Relaxed structures: I4/mmm Pt2Si(100) on Pnma CaZrO3(010)

4 cells of Pt2Si(100) on 3 of CaZrO3(010), with [010] along [101]; the film is strained by +3.2% and −0.4% in the plane and −1.7% along its normal. The learned potential PET-MAD placed the film on the substrate, for up to three pairs of terminations. DFT then relaxed up to 6 Å on each side of the interface, with the rest of the substrate held and the rest of the film rigid, and the same atoms of each slab alone.

The interface (30 Ca, 90 O, 48 Pt, 24 Si and 30 Zr atoms), relaxed in r2SCAN+rVV10:
222
Lattice="5.572 5.7655 0 -11.1439 5.7655 0 0 0 43.2" pbc="T T F"
O -2.251 2.58 6.514
O -6.107 5.459 6.514
O -0.535 5.459 6.514
O 5.037 5.459 6.514
O -7.823 8.345 6.514
O -2.251 8.346 6.514
Ca -5.712 3.229 6.694
Ca -0.14 3.229 6.694
Ca -8.215 6.112 6.693
Ca -2.643 6.112 6.693
Ca 2.929 6.112 6.693
Ca -5.712 8.995 6.694
O 1.045 1.763 8.034
O -3.831 4.645 8.031
O 1.741 4.645 8.031
O -4.527 7.529 8.034
O 1.045 7.529 8.034
O -3.831 10.41 8.031
Zr -2.805 2.892 8.449
Zr 2.767 2.892 8.449
Zr -11.123 5.776 8.449
Zr -5.551 5.776 8.449
Zr 0.021 5.776 8.449
Zr -2.805 8.657 8.449
O -1.749 1.065 8.873
O -6.605 3.946 8.87
O -1.034 3.946 8.87
O -7.321 6.83 8.873
O -1.749 6.83 8.873
O -6.605 9.712 8.87
Ca -0.058 2.579 10.497
O -3.382 3.131 10.491
O 2.19 3.131 10.491
Ca -8.301 5.461 10.498
Ca -2.729 5.461 10.498
Ca 2.843 5.461 10.498
O -10.547 6.013 10.492
O -4.976 6.013 10.492
O 0.596 6.013 10.492
Ca -5.63 8.345 10.497
Ca -0.058 8.345 10.497
O -3.382 8.896 10.491
O -1.69 1.151 12.022
O -6.668 4.034 12.022
O -1.096 4.034 12.022
O -7.261 6.916 12.022
O -1.69 6.916 12.022
O -6.668 9.799 12.022
Zr 0 0 12.476
Zr -2.786 2.883 12.476
Zr 2.786 2.883 12.476
Zr -5.572 5.766 12.476
Zr 0 5.766 12.476
Zr -2.786 8.648 12.476
O 1.096 1.732 12.93
O -3.882 4.615 12.93
O 1.69 4.615 12.93
O -4.476 7.498 12.93
O 1.096 7.498 12.93
O -3.882 10.38 12.93
O -2.189 2.644 14.475
Ca -5.497 3.185 14.475
Ca 0.075 3.185 14.475
O -6.169 5.527 14.475
O -0.597 5.527 14.475
O 4.975 5.527 14.475
Ca -8.433 6.067 14.475
Ca -2.861 6.067 14.475
Ca 2.711 6.067 14.475
O -7.761 8.409 14.475
O -2.189 8.409 14.475
Ca -5.497 8.95 14.475
O 1.096 1.732 16.021
O -3.882 4.615 16.021
O 1.69 4.615 16.021
O -4.476 7.498 16.021
O 1.096 7.498 16.021
O -3.882 10.38 16.021
Zr 0 0 16.475
Zr -2.786 2.883 16.475
Zr 2.786 2.883 16.475
Zr -5.572 5.766 16.475
Zr 0 5.766 16.475
Zr -2.786 8.648 16.475
O -1.69 1.151 16.929
O -6.668 4.034 16.929
O -1.096 4.034 16.929
O -7.261 6.916 16.929
O -1.69 6.916 16.929
O -6.668 9.799 16.929
Ca -0.075 2.581 18.475
O -3.383 3.122 18.475
O 2.189 3.122 18.475
Ca -8.283 5.464 18.475
Ca -2.711 5.464 18.475
Ca 2.861 5.464 18.475
O -10.547 6.004 18.475
O -4.975 6.004 18.475
O 0.597 6.004 18.475
Ca -5.647 8.346 18.475
Ca -0.075 8.346 18.475
O -3.383 8.887 18.475
O -1.675 1.157 19.986
O -1.089 4.026 20.033
O -6.691 4.059 19.973
O -7.257 6.91 20.035
O -1.691 6.915 20.04
O -6.662 9.79 20.026
Zr -2.793 2.868 20.468
Zr 2.773 2.875 20.465
Zr -5.557 5.74 20.469
Zr 0.028 5.756 20.458
Zr 5.561 5.768 20.465
Zr -2.784 8.648 20.457
O 1.089 1.73 20.938
O -3.868 4.619 20.881
O 1.739 4.633 20.884
O -4.468 7.487 20.925
O 1.086 7.513 20.897
O -3.912 10.38 20.911
O -0.487 5.552 22.434
Ca -2.78 6.028 22.437
Ca -5.468 8.934 22.45
O -2.219 2.606 22.47
Ca 0.006 3.212 22.497
O -6.178 5.485 22.508
O 4.936 5.491 22.521
Ca -8.416 5.984 22.467
Ca 2.641 6.066 22.55
O -7.733 8.401 22.484
O -2.211 8.582 22.458
Ca -5.451 3.087 22.571
O 1.177 1.589 23.883
O -3.934 4.515 23.855
O 1.615 4.479 23.917
O -4.422 7.418 23.936
O 1.231 7.338 24.008
O -3.958 10.249 23.964
Zr 2.686 2.872 24.353
Zr -11.111 5.793 24.412
Zr -5.505 5.8 24.406
O -1.779 6.808 24.379
Zr -2.792 8.585 24.418
Zr -2.725 2.949 24.474
Zr -0.075 5.776 24.481
O -1.009 3.955 24.598
O -6.386 3.727 24.821
O -7.268 6.84 24.787
O -1.655 1.113 24.877
O -6.664 9.709 24.897
Si -5.935 3.315 26.405
Si -6.788 9.68 26.574
Pt -1.244 1.565 26.943
Pt -7.291 7.3 26.905
Si 1.208 1.622 27.198
Pt -3.468 3.538 27.16
Pt -5.237 5.478 27.221
Si -2.908 5.989 27.16
Pt -0.576 6.669 27.236
Pt -2.56 8.421 27.247
Pt 2.135 3.733 27.29
Pt -4.985 10.921 27.329
Si 0.695 5.215 28.705
Pt 3.097 5.636 28.938
Si -2.213 2.367 28.959
Pt 0.161 2.782 29.022
Pt -1.806 4.879 28.995
Pt -6.124 9.101 28.971
Si -3.677 9.618 28.988
Pt -6.759 4.164 29.054
Pt -8.787 6.31 29.078
Si -6.395 6.635 29.078
Pt -4.019 7.099 29.108
Pt 1.02 7.693 29.079
Pt -1.174 1.276 30.934
Si 1.252 1.675 30.931
Si -5.69 3.05 30.903
Pt -3.226 3.467 30.928
Pt 1.594 4.204 30.872
Si 4.022 4.537 30.895
Si -2.87 5.978 30.926
Pt -0.439 6.306 30.915
Pt -2.567 8.497 30.949
Pt -4.7 10.659 30.919
Pt -5.321 5.549 30.974
Pt -7.459 7.798 30.97
Si -2.215 2.367 32.868
Pt 0.224 2.735 32.862
Pt -6.741 4.177 32.862
Pt -1.869 4.881 32.862
Si 0.571 5.25 32.868
Pt 3.01 5.618 32.862
Pt -8.834 6.322 32.862
Si -6.394 6.691 32.868
Pt -3.955 7.06 32.862
Pt 0.917 7.763 32.862
Pt -6.048 9.205 32.862
Si -3.608 9.574 32.868
Pt -1.149 1.254 34.762
Pt -3.283 3.477 34.762
Pt 1.637 4.137 34.762
Pt -5.328 5.578 34.762
Pt -0.497 6.359 34.762
Pt -7.462 7.801 34.762
Pt -2.542 8.461 34.762
Pt -4.676 10.684 34.762
Si 1.268 1.644 34.887
Si -5.697 3.085 34.887
Si 4.054 4.527 34.887
Si -2.911 5.968 34.887
Pt -1.788 4.794 36.648
Pt -8.753 6.236 36.648
Pt 0.998 7.677 36.648
Pt -5.967 9.118 36.648
Si -2.213 2.365 36.73
Pt 0.151 2.812 36.652
Pt -6.814 4.254 36.652
Si 0.573 5.247 36.73
Pt 2.937 5.695 36.652
Si -6.391 6.689 36.73
Pt -4.028 7.136 36.652
Si -3.606 9.572 36.73

The strained slab of I4/mmm Pt2Si(100) alone (48 Pt and 24 Si atoms), relaxed in r2SCAN+rVV10:
72
Lattice="5.572 5.7655 0 -11.1439 5.7655 0 0 0 23.04" pbc="T T F"
Si 1.351 1.55 6.656
Si -5.814 3.169 6.656
Si 4.137 4.433 6.656
Si -3.028 6.051 6.656
Pt -0.952 1.025 6.806
Pt -3.512 3.694 6.805
Pt 1.835 3.907 6.806
Pt -5.422 5.636 6.754
Pt -0.726 6.577 6.805
Pt -7.399 7.73 6.754
Pt -2.636 8.52 6.754
Pt -4.613 10.613 6.754
Si -2.232 2.36 8.441
Si 0.554 5.243 8.441
Pt 0.178 2.743 8.622
Pt -1.856 4.859 8.622
Pt 2.964 5.626 8.622
Pt 0.93 7.742 8.622
Pt -6.786 4.192 8.673
Pt -8.822 6.293 8.673
Si -6.411 6.684 8.677
Pt -4 7.075 8.673
Pt -6.036 9.176 8.673
Si -3.625 9.567 8.677
Pt -1.217 1.288 10.529
Si 1.221 1.665 10.544
Si -5.685 3.057 10.544
Pt -3.246 3.433 10.528
Pt 1.569 4.171 10.529
Si 4.007 4.547 10.544
Si -2.899 5.94 10.544
Pt -0.46 6.316 10.528
Pt -5.346 5.571 10.576
Pt -7.476 7.798 10.576
Pt -2.56 8.454 10.576
Pt -4.69 10.681 10.576
Si -2.231 2.362 12.489
Pt 0.208 2.73 12.484
Pt -6.757 4.171 12.484
Pt -1.885 4.875 12.484
Si 0.555 5.244 12.489
Pt 2.994 5.613 12.484
Pt -8.85 6.316 12.484
Si -6.41 6.686 12.489
Pt -3.971 7.054 12.484
Pt 0.901 7.758 12.484
Pt -6.064 9.199 12.484
Si -3.624 9.569 12.489
Pt -1.165 1.248 14.384
Pt -3.299 3.471 14.384
Pt 1.621 4.131 14.384
Pt -5.344 5.573 14.384
Pt -0.513 6.354 14.384
Pt -7.478 7.795 14.384
Pt -2.558 8.455 14.384
Pt -4.692 10.678 14.384
Si 1.252 1.638 14.509
Si -5.713 3.08 14.509
Si 4.038 4.521 14.509
Si -2.927 5.963 14.509
Pt 0.135 2.807 16.274
Pt -6.83 4.248 16.274
Pt -1.804 4.789 16.27
Pt 2.921 5.69 16.274
Pt -8.769 6.23 16.27
Pt -4.044 7.131 16.274
Pt 0.982 7.672 16.27
Pt -5.983 9.113 16.27
Si -2.229 2.359 16.352
Si 0.557 5.242 16.352
Si -6.408 6.683 16.352
Si -3.622 9.566 16.352

The interface (30 Ca, 90 O, 48 Pt, 24 Si and 30 Zr atoms), relaxed in r2SCAN+rVV10:
222
Lattice="5.572 5.7655 0 -11.1439 5.7655 0 0 0 44.8" pbc="T T F"
O -1.725 1.101 7.147
O -6.632 3.982 7.145
O -1.06 3.982 7.145
O -7.297 6.866 7.147
O -1.725 6.866 7.147
O -6.632 9.748 7.145
Zr -2.662 2.891 7.57
Zr -5.697 5.772 7.57
Zr -0.125 5.772 7.57
Zr 5.447 5.772 7.57
Zr -8.234 8.656 7.57
Zr -2.662 8.656 7.57
O 1.19 1.575 7.926
O -3.976 4.459 7.926
O 1.596 4.459 7.926
O -4.382 7.341 7.926
O 1.19 7.341 7.926
O -3.976 10.224 7.926
Ca -5.434 3.135 9.367
Ca 0.138 3.136 9.367
Ca -8.497 6.018 9.366
Ca -2.925 6.018 9.366
Ca 2.647 6.018 9.366
Ca -5.434 8.901 9.367
O -2.163 2.646 9.482
O -6.195 5.529 9.482
O -0.623 5.529 9.482
O 4.949 5.529 9.482
O -7.735 8.411 9.482
O -2.163 8.411 9.482
O 1.104 1.714 11.006
O -3.89 4.597 11.006
O 1.682 4.597 11.006
O -4.468 7.48 11.006
O 1.104 7.48 11.006
O -3.89 10.362 11.006
Zr -2.79 2.864 11.49
Zr -5.568 5.747 11.491
Zr 0.004 5.747 11.491
Zr -8.362 8.63 11.49
Zr -2.79 8.63 11.49
Zr -5.568 11.513 11.491
O -1.69 1.151 11.934
O -6.668 4.034 11.934
O -1.096 4.034 11.934
O -7.261 6.916 11.934
O -1.69 6.916 11.934
O -6.668 9.799 11.934
Ca -0.075 2.581 13.479
O -3.383 3.122 13.479
O 2.189 3.122 13.479
Ca -8.283 5.464 13.479
Ca -2.711 5.464 13.479
Ca 2.861 5.464 13.479
O -10.547 6.004 13.479
O -4.975 6.004 13.479
O 0.597 6.004 13.479
Ca -5.647 8.346 13.479
Ca -0.075 8.346 13.479
O -3.383 8.887 13.479
O -1.69 1.151 15.025
O -6.668 4.034 15.025
O -1.096 4.034 15.025
O -7.261 6.916 15.025
O -1.69 6.916 15.025
O -6.668 9.799 15.025
Zr 0 0 15.479
Zr -2.786 2.883 15.479
Zr 2.786 2.883 15.479
Zr -5.572 5.766 15.479
Zr 0 5.766 15.479
Zr -2.786 8.648 15.479
O 1.096 1.732 15.933
O -3.882 4.615 15.933
O 1.69 4.615 15.933
O -4.476 7.498 15.933
O 1.096 7.498 15.933
O -3.882 10.38 15.933
O -2.189 2.644 17.479
Ca -5.497 3.185 17.479
Ca 0.075 3.185 17.479
O -6.169 5.527 17.479
O -0.597 5.527 17.479
O 4.975 5.527 17.479
Ca -8.433 6.067 17.479
Ca -2.861 6.067 17.479
Ca 2.711 6.067 17.479
O -7.761 8.409 17.479
O -2.189 8.409 17.479
Ca -5.497 8.95 17.479
O 1.096 1.732 19.024
O -3.882 4.615 19.024
O 1.69 4.615 19.024
O -4.476 7.498 19.024
O 1.096 7.498 19.024
O -3.882 10.38 19.024
Zr 0 0 19.478
Zr -2.786 2.883 19.478
Zr 2.786 2.883 19.478
Zr -5.572 5.766 19.478
Zr 0 5.766 19.478
Zr -2.786 8.648 19.478
O -1.69 1.151 19.933
O -6.668 4.034 19.933
O -1.096 4.034 19.933
O -7.261 6.916 19.933
O -1.69 6.916 19.933
O -6.668 9.799 19.933
Ca -0.062 2.58 21.445
O -3.424 3.118 21.414
O 0.618 5.99 21.426
O 2.228 3.124 21.508
Ca -2.742 5.446 21.463
Ca -8.22 5.46 21.482
Ca 2.831 5.488 21.472
O -10.505 5.97 21.516
O -5.002 6.053 21.459
Ca -0.067 8.318 21.477
Ca -5.663 8.356 21.502
O -3.397 8.892 21.518
O -1.639 1.109 22.984
O -6.703 4.018 22.991
O -1.082 3.987 22.95
O -1.728 6.871 23.03
O -7.29 6.939 23.129
O -6.577 9.743 23.23
Zr -2.774 2.841 23.413
Zr 2.73 2.937 23.511
Zr 0.019 5.731 23.474
Zr -11.103 5.789 23.497
Zr -5.562 5.772 23.51
Zr -2.768 8.616 23.476
O -3.873 4.602 23.799
O 1.042 7.516 23.806
O 1.837 4.731 23.863
O 1.079 1.78 23.95
O -4.439 7.476 23.992
O -3.897 10.314 24.109
Ca -5.392 3.241 25.322
O -0.496 5.405 25.339
Ca -2.682 5.882 25.265
O -2.401 2.657 25.356
O -6.139 5.408 25.371
Ca -8.251 6.048 25.377
Ca -5.544 8.912 25.38
Ca -0.235 3.175 25.47
Ca 2.612 6.236 25.527
O -2.044 8.195 25.541
O 5.081 5.816 25.611
O -7.93 8.476 25.64
Si -0.221 0.184 27.288
Si 2.83 2.943 27.301
Si -2.041 8.082 27.254
Pt -7.019 4.542 27.999
Pt -4.157 7.29 28.025
Pt 0.454 2.611 28.118
Si -4.521 4.779 28.148
Pt -9.069 6.406 28.07
Pt -6.092 9.366 28.138
Pt -2.255 5.446 28.153
Pt 3.138 5.359 28.189
Pt 0.257 8.252 28.174
Si -0.964 3.924 29.684
Si 1.832 6.853 29.675
Pt -1.294 1.425 29.844
Pt -3.35 3.525 29.874
Pt 1.398 4.366 29.933
Pt -0.547 6.421 29.947
Pt -7.633 7.937 29.893
Pt -2.657 8.656 29.904
Si -7.954 5.419 30.011
Pt -5.565 5.879 30
Si -5.105 8.295 30.032
Pt -4.751 10.758 30.02
Si -0.309 0.372 31.806
Pt 0.038 2.872 31.8
Si 2.483 3.271 31.798
Si -4.415 4.66 31.801
Pt -1.972 4.996 31.8
Pt 2.835 5.79 31.788
Si -1.61 7.539 31.799
Pt 0.826 7.922 31.807
Pt -6.859 4.28 31.858
Pt -9.006 6.549 31.872
Pt -4.022 7.165 31.864
Pt -6.24 9.389 31.863
Pt -1.304 1.444 33.759
Pt -3.396 3.589 33.758
Si -0.956 3.958 33.764
Pt 1.482 4.326 33.759
Si -7.921 5.399 33.764
Pt -5.483 5.768 33.759
Pt -0.61 6.471 33.758
Si 1.83 6.841 33.764
Pt -7.575 7.913 33.758
Si -5.135 8.282 33.764
Pt -2.697 8.65 33.759
Pt -4.789 10.796 33.758
Pt 0.11 2.845 35.659
Pt -6.855 4.286 35.659
Pt -2.024 5.067 35.659
Pt 2.896 5.727 35.659
Pt -8.989 6.509 35.659
Pt -4.069 7.169 35.659
Pt 0.762 7.95 35.659
Pt -6.203 9.392 35.659
Si -0.259 0.352 35.784
Si 2.527 3.235 35.784
Si -4.438 4.676 35.784
Si -1.652 7.559 35.784
Pt -1.376 1.52 37.549
Pt -3.316 3.502 37.545
Pt 1.41 4.403 37.549
Pt -5.555 5.844 37.549
Pt -0.53 6.385 37.545
Pt -7.495 7.826 37.545
Pt -2.769 8.727 37.549
Pt -4.708 10.709 37.545
Si -0.954 3.956 37.627
Si -7.919 5.397 37.627
Si 1.832 6.838 37.627
Si -5.133 8.28 37.627
